Relaxed structures from a DFT study of these cases:
- the reaction Sc* + F* + Hacac(g) → Sc(acac)* + HF(g) at a top Sc atom (originally bonded to 5 F) on ScF3(100) at its fivefold site
- the reaction Sc(acac)* + 2 F* → Sc vacancy + ScF2(acac)(g) at a top Sc atom (originally bonded to 5 F) on ScF3(100) at its fivefold site
- the reaction Sc* + 3 F* → Sc vacancy + ScF3(g) at a top Sc atom (originally bonded to 5 F) on ScF3(100) at its fivefold site
- the reaction Sc* + 3 F* + Hacac(g) → Sc vacancy + ScF2(acac)(g) + HF(g) at a top Sc atom (originally bonded to 5 F) on ScF3(100) at its fivefold site
- the etch reaction ScF3(s) + Hacac(g) → ScF2(acac)(g) + HF(g) of bulk ScF3 (Pm-3m)
- the reaction Sc* + F* + Sn(acac)2(g) → Sc(acac)* + SnF(acac)(g) at a top Sc atom (originally bonded to 5 F) on ScF3(100) at its fivefold site
- the reaction Sc* + 3 F* + Sn(acac)2(g) → Sc vacancy + ScF2(acac)(g) + SnF(acac)(g) at a top Sc atom (originally bonded to 5 F) on ScF3(100) at its fivefold site
- a top Sc atom (originally bonded to 5 F) carrying 1 acac (the surface has 1 F fewer) on ScF3(100) at its fivefold site

They can include metastable forms and reference structures, such as a clean host or a free molecule. Learned potentials proposed many of the starting structures, and made any amorphous part.

A slab (C5F89H7O2Sc30), relaxed in r2SCAN+rVV10 with the first 35 atoms held:
133
Lattice="12.7155 0 0 0 12.7155 0 0 0 32.5" pbc="T T F"
F 8.837 1.39 6.002
F 1.21 3.934 6.002
F 6.298 6.477 6
F 11.379 9.02 6.001
F 3.749 11.561 6.002
Sc 8.912 1.263 7.825
Sc 1.282 3.806 7.824
Sc 6.368 6.349 7.822
Sc 11.455 8.892 7.823
Sc 3.825 11.435 7.824
F 10.866 0.598 7.906
F 0.639 1.844 7.917
F 3.237 3.141 7.907
F 5.725 4.387 7.915
F 8.323 5.684 7.906
F 10.812 6.931 7.918
F 0.694 8.227 7.903
F 3.183 9.474 7.919
F 5.78 10.771 7.904
F 8.268 12.017 7.918
F 4.487 0.663 8.087
F 6.963 1.904 8.101
F 9.573 3.205 8.089
F 12.049 4.447 8.099
F 1.943 5.748 8.091
F 4.419 6.989 8.096
F 7.029 8.292 8.088
F 9.506 9.533 8.1
F 12.117 10.835 8.087
F 1.877 12.076 8.102
Sc 0.005 0.001 8.293
Sc 5.091 2.544 8.293
Sc 10.177 5.087 8.293
Sc 2.548 7.63 8.292
Sc 7.634 10.173 8.293
F 8.965 1.139 10.002
F 1.33 3.694 9.971
F 6.418 6.204 9.969
F 11.521 8.779 9.968
F 3.913 11.309 9.971
F 12.638 0.141 10.206
F 5.021 2.7 10.206
F 10.106 5.242 10.206
F 2.476 7.772 10.208
F 7.554 10.35 10.205
Sc 1.28 3.805 11.923
Sc 6.371 6.352 11.919
F 7.006 8.264 11.878
Sc 11.453 8.887 11.918
Sc 3.825 11.44 11.92
F 1.916 12.076 11.927
F 4.466 0.635 11.992
Sc 8.912 1.261 11.989
F 6.984 1.902 12.001
F 9.565 3.185 11.96
F 12.086 4.454 12.005
F 1.922 5.723 11.996
F 4.454 6.991 12.001
F 9.538 9.534 11.991
F 12.101 10.796 12.001
F 10.823 0.604 12.229
F 0.644 1.907 12.213
F 3.176 3.174 12.166
F 5.73 4.463 12.239
F 8.263 5.715 12.217
F 10.814 6.993 12.183
F 0.636 8.254 12.21
F 3.188 9.54 12.211
Sc 7.632 10.153 12.246
F 5.719 10.796 12.236
Sc 5.096 2.54 12.264
Sc 10.179 5.071 12.268
Sc 2.553 7.622 12.267
F 8.269 12.058 12.262
Sc 0.017 12.701 12.262
F 8.858 1.498 13.984
F 1.233 3.954 13.994
F 6.331 6.604 13.988
F 11.363 9.007 13.988
F 3.71 11.609 13.992
F 5.041 2.46 14.218
F 10.264 5.018 14.23
F 2.613 7.51 14.226
F 7.602 9.782 14.191
F 0.224 12.517 14.205
F 8.22 12.014 15.533
F 10.825 0.569 15.803
Sc 1.282 3.815 15.906
Sc 6.38 6.413 15.898
Sc 11.438 8.877 15.896
Sc 3.789 11.476 15.903
Sc 8.898 1.189 15.981
F 0.68 1.926 16.095
F 7.004 1.876 16.114
F 5.75 4.537 16.092
F 8.24 5.76 16.114
F 0.597 8.248 16.102
F 3.194 9.584 16.095
F 9.555 3.103 16.215
F 3.141 3.195 16.188
F 10.835 7.012 16.196
Sc 7.641 10.225 16.216
F 5.664 10.799 16.154
F 4.432 0.592 16.297
Sc 5.12 2.562 16.35
F 12.149 4.416 16.321
F 1.914 5.669 16.29
F 4.519 7.004 16.281
F 9.569 9.495 16.256
F 12.079 10.714 16.301
Sc 12.689 12.701 16.311
Sc 10.169 5.025 16.367
Sc 2.553 7.631 16.359
F 6.993 8.248 16.438
F 1.953 12.043 16.386
O 8.912 0.618 17.904
F 12.443 0.173 18.136
O 7.823 10.73 18.107
F 5.138 2.672 18.185
F 10.065 5.11 18.207
F 2.509 7.777 18.191
C 9.199 0.438 19.124
C 8.214 10.859 19.323
H 11.009 1.414 19.505
H 9.617 2.498 19.472
C 9.962 1.52 19.811
H 8.435 8.805 19.811
C 8.856 11.982 19.828
H 6.862 9.478 20.201
C 7.933 9.689 20.213
H 9.906 1.447 20.895
H 9.135 11.949 20.872
H 8.26 9.854 21.237

A slab (C5F89H7O2Sc30), relaxed in r2SCAN+rVV10 with the first 35 atoms held:
133
Lattice="12.7155 0 0 0 12.7155 0 0 0 32.5" pbc="T T F"
F 8.837 1.39 6.002
F 1.21 3.934 6.002
F 6.298 6.477 6
F 11.379 9.02 6.001
F 3.749 11.561 6.002
Sc 8.912 1.263 7.825
Sc 1.282 3.806 7.824
Sc 6.368 6.349 7.822
Sc 11.455 8.892 7.823
Sc 3.825 11.435 7.824
F 10.866 0.598 7.906
F 0.639 1.844 7.917
F 3.237 3.141 7.907
F 5.725 4.387 7.915
F 8.323 5.684 7.906
F 10.812 6.931 7.918
F 0.694 8.227 7.903
F 3.183 9.474 7.919
F 5.78 10.771 7.904
F 8.268 12.017 7.918
F 4.487 0.663 8.087
F 6.963 1.904 8.101
F 9.573 3.205 8.089
F 12.049 4.447 8.099
F 1.943 5.748 8.091
F 4.419 6.989 8.096
F 7.029 8.292 8.088
F 9.506 9.533 8.1
F 12.117 10.835 8.087
F 1.877 12.076 8.102
Sc 0.005 0.001 8.293
Sc 5.091 2.544 8.293
Sc 10.177 5.087 8.293
Sc 2.548 7.63 8.292
Sc 7.634 10.173 8.293
F 8.974 1.225 10.001
F 1.312 3.72 9.973
F 6.433 6.248 9.972
F 11.542 8.848 9.969
F 3.903 11.326 9.972
F 12.651 0.098 10.21
F 5.039 2.673 10.206
F 10.081 5.129 10.212
F 2.466 7.756 10.21
F 7.534 10.246 10.207
Sc 1.28 3.81 11.927
Sc 6.365 6.357 11.923
Sc 11.452 8.898 11.923
Sc 3.827 11.442 11.924
F 4.434 0.65 12.016
Sc 8.914 1.265 11.99
F 1.87 5.741 12.032
F 4.438 6.96 11.996
F 10.86 6.982 11.999
F 6.971 8.276 12.033
F 9.529 9.501 12.015
F 1.904 12.041 11.964
F 6.981 1.897 12.053
F 3.19 3.224 12.122
F 12.068 4.41 12.058
F 12.055 10.814 12.102
F 8.304 12.05 12.072
F 10.847 0.674 12.188
F 0.691 1.899 12.181
F 9.52 3.206 12.176
F 5.762 4.452 12.193
F 8.276 5.759 12.21
F 0.649 8.306 12.224
F 3.224 9.528 12.194
F 5.729 10.835 12.222
Sc 5.091 2.547 12.266
Sc 10.182 5.101 12.261
Sc 2.55 7.629 12.272
Sc 7.638 10.174 12.273
Sc 0.018 12.712 12.276
F 8.822 1.157 13.99
F 1.276 3.886 14.009
F 6.291 6.482 13.996
F 11.312 8.829 14.002
F 3.722 11.572 13.994
F 4.964 2.525 14.222
F 10.346 5.387 14.215
F 2.627 7.521 14.232
F 7.684 10.091 14.237
F 0.18 12.607 14.226
F 9.605 3.233 15.574
Sc 1.296 3.797 15.924
Sc 6.363 6.395 15.906
Sc 11.423 8.85 15.918
Sc 3.806 11.459 15.907
F 10.835 0.636 15.971
Sc 8.941 1.337 15.993
F 7.008 1.943 15.965
F 0.587 8.222 16.094
F 3.197 9.572 16.133
F 0.684 1.929 16.185
F 5.742 4.526 16.173
Sc 10.176 5.024 16.246
F 8.246 5.757 16.166
F 12.081 10.698 16.219
F 5.671 10.821 16.166
F 8.293 12.129 16.167
F 4.434 0.595 16.267
Sc 5.128 2.547 16.343
F 3.149 3.198 16.297
F 12.147 4.437 16.287
F 1.913 5.657 16.271
F 4.512 6.99 16.309
F 6.994 8.234 16.287
F 9.581 9.488 16.28
F 10.829 7.002 16.438
Sc 2.546 7.625 16.367
Sc 7.645 10.224 16.376
F 1.965 12.038 16.352
Sc 12.703 12.685 16.358
O 9.015 1.864 17.932
O 9.912 4.552 18.135
F 12.56 0.03 18.189
F 5.317 2.534 18.185
F 2.446 7.714 18.199
F 7.61 10.264 18.22
C 8.62 2.063 19.118
C 9.48 4.407 19.336
H 6.797 1.085 19.423
H 8.189 12.714 19.44
C 7.832 0.975 19.767
C 8.866 3.26 19.821
H 9.191 6.465 19.79
C 9.674 5.59 20.233
H 10.74 5.817 20.294
H 8.522 3.295 20.845
H 7.838 1.045 20.852
H 9.281 5.427 21.233

A slab (C5F89H7O2Sc30), relaxed in r2SCAN+rVV10 with the first 35 atoms held:
133
Lattice="12.7155 0 0 0 12.7155 0 0 0 32.5" pbc="T T F"
F 8.837 1.39 6.002
F 1.21 3.934 6.002
F 6.298 6.477 6
F 11.379 9.02 6.001
F 3.749 11.561 6.002
Sc 8.912 1.263 7.825
Sc 1.282 3.806 7.824
Sc 6.368 6.349 7.822
Sc 11.455 8.892 7.823
Sc 3.825 11.435 7.824
F 10.866 0.598 7.906
F 0.639 1.844 7.917
F 3.237 3.141 7.907
F 5.725 4.387 7.915
F 8.323 5.684 7.906
F 10.812 6.931 7.918
F 0.694 8.227 7.903
F 3.183 9.474 7.919
F 5.78 10.771 7.904
F 8.268 12.017 7.918
F 4.487 0.663 8.087
F 6.963 1.904 8.101
F 9.573 3.205 8.089
F 12.049 4.447 8.099
F 1.943 5.748 8.091
F 4.419 6.989 8.096
F 7.029 8.292 8.088
F 9.506 9.533 8.1
F 12.117 10.835 8.087
F 1.877 12.076 8.102
Sc 0.005 0.001 8.293
Sc 5.091 2.544 8.293
Sc 10.177 5.087 8.293
Sc 2.548 7.63 8.292
Sc 7.634 10.173 8.293
F 9.001 1.214 10.019
F 1.311 3.733 10.037
F 6.386 6.256 9.98
F 11.528 8.827 9.96
F 3.92 11.33 9.971
F 12.607 0.121 10.205
F 5.008 2.76 10.181
F 10.124 5.107 10.211
F 2.493 7.766 10.21
F 7.518 10.242 10.209
F 6.969 1.875 11.921
Sc 6.359 6.358 11.933
Sc 11.445 8.895 11.914
Sc 3.82 11.441 11.921
F 1.898 12.023 11.919
F 4.427 0.663 11.968
Sc 8.915 1.265 12.011
Sc 1.279 3.809 12.049
F 4.434 6.938 12.048
F 10.889 6.97 12.006
F 9.505 9.463 12.007
F 12.008 10.823 12.019
F 1.856 5.762 12.054
F 8.271 5.776 12.085
F 6.927 8.281 12.083
F 8.333 12.041 12.091
F 0.698 1.87 12.2
Sc 5.101 2.545 12.159
F 3.228 3.216 12.157
F 9.493 3.207 12.193
F 5.783 4.433 12.222
F 12.05 4.395 12.17
F 0.654 8.343 12.209
F 3.249 9.536 12.189
F 5.733 10.87 12.236
F 10.834 0.686 12.292
Sc 10.173 5.103 12.263
Sc 2.542 7.633 12.272
Sc 7.633 10.175 12.272
Sc 0.011 12.703 12.261
F 8.611 1.228 14.017
F 1.401 3.846 14.049
F 6.371 6.365 14.035
F 11.316 8.864 13.993
F 3.723 11.66 14.007
F 5.168 2.403 14.173
F 10.067 5.477 14.195
F 2.663 7.637 14.222
F 7.681 10.118 14.235
F 0.219 12.413 14.182
F 9.391 3.284 15.584
F 10.818 0.642 15.759
F 12.04 4.466 15.837
F 0.707 1.843 15.926
Sc 6.377 6.391 15.949
Sc 11.42 8.862 15.912
Sc 3.787 11.461 15.916
Sc 8.954 1.347 16.02
Sc 5.102 2.535 16.093
Sc 1.232 3.8 16.144
F 1.96 5.709 16.105
F 0.584 8.247 16.097
F 3.225 9.59 16.123
Sc 10.166 5.037 16.213
F 6.97 8.248 16.226
F 12.061 10.706 16.241
F 5.67 10.88 16.157
F 8.272 12.15 16.169
F 3.26 3.163 16.275
F 5.747 4.448 16.282
F 4.528 6.954 16.32
Sc 2.537 7.609 16.347
F 9.569 9.508 16.27
Sc 12.692 12.713 16.265
F 4.457 0.643 16.388
F 6.957 1.934 16.389
F 8.205 5.757 16.397
F 10.8 7.022 16.422
Sc 7.642 10.238 16.365
F 1.971 12.052 16.398
O 9.357 1.722 17.932
F 1.014 3.794 17.99
F 12.419 0.122 18.091
O 10.275 4.415 18.077
F 2.475 7.745 18.18
F 7.58 10.255 18.208
C 9.866 1.657 19.098
C 10.735 4.007 19.203
H 12.5 5.113 19.441
H 8.904 12.501 19.459
H 10.667 12.489 19.541
C 10.519 2.731 19.718
C 9.772 0.345 19.805
C 11.55 4.994 19.971
H 11.046 5.961 19.984
H 10.94 2.53 20.693
H 9.747 0.464 20.886
H 11.755 4.663 20.986

A molecule (C5F2H7O2Sc), relaxed in r2SCAN+rVV10:
17
C5F2H7O2Sc
Sc -1.832 1.356 -1.238
F -1.673 3.184 -1.494
F -3.355 0.54 -1.905
O -0.129 0.347 -1.718
C 0.704 -0.295 -0.991
C 1.855 -0.915 -1.716
C 0.587 -0.434 0.396
C -0.452 0.108 1.162
C -0.485 -0.1 2.642
O -1.415 0.794 0.675
H 2.525 -1.457 -1.054
H 2.409 -0.132 -2.237
H 1.47 -1.59 -2.483
H 1.35 -0.998 0.912
H 0.361 -0.678 3.003
H -1.415 -0.606 2.908
H -0.505 0.873 3.137
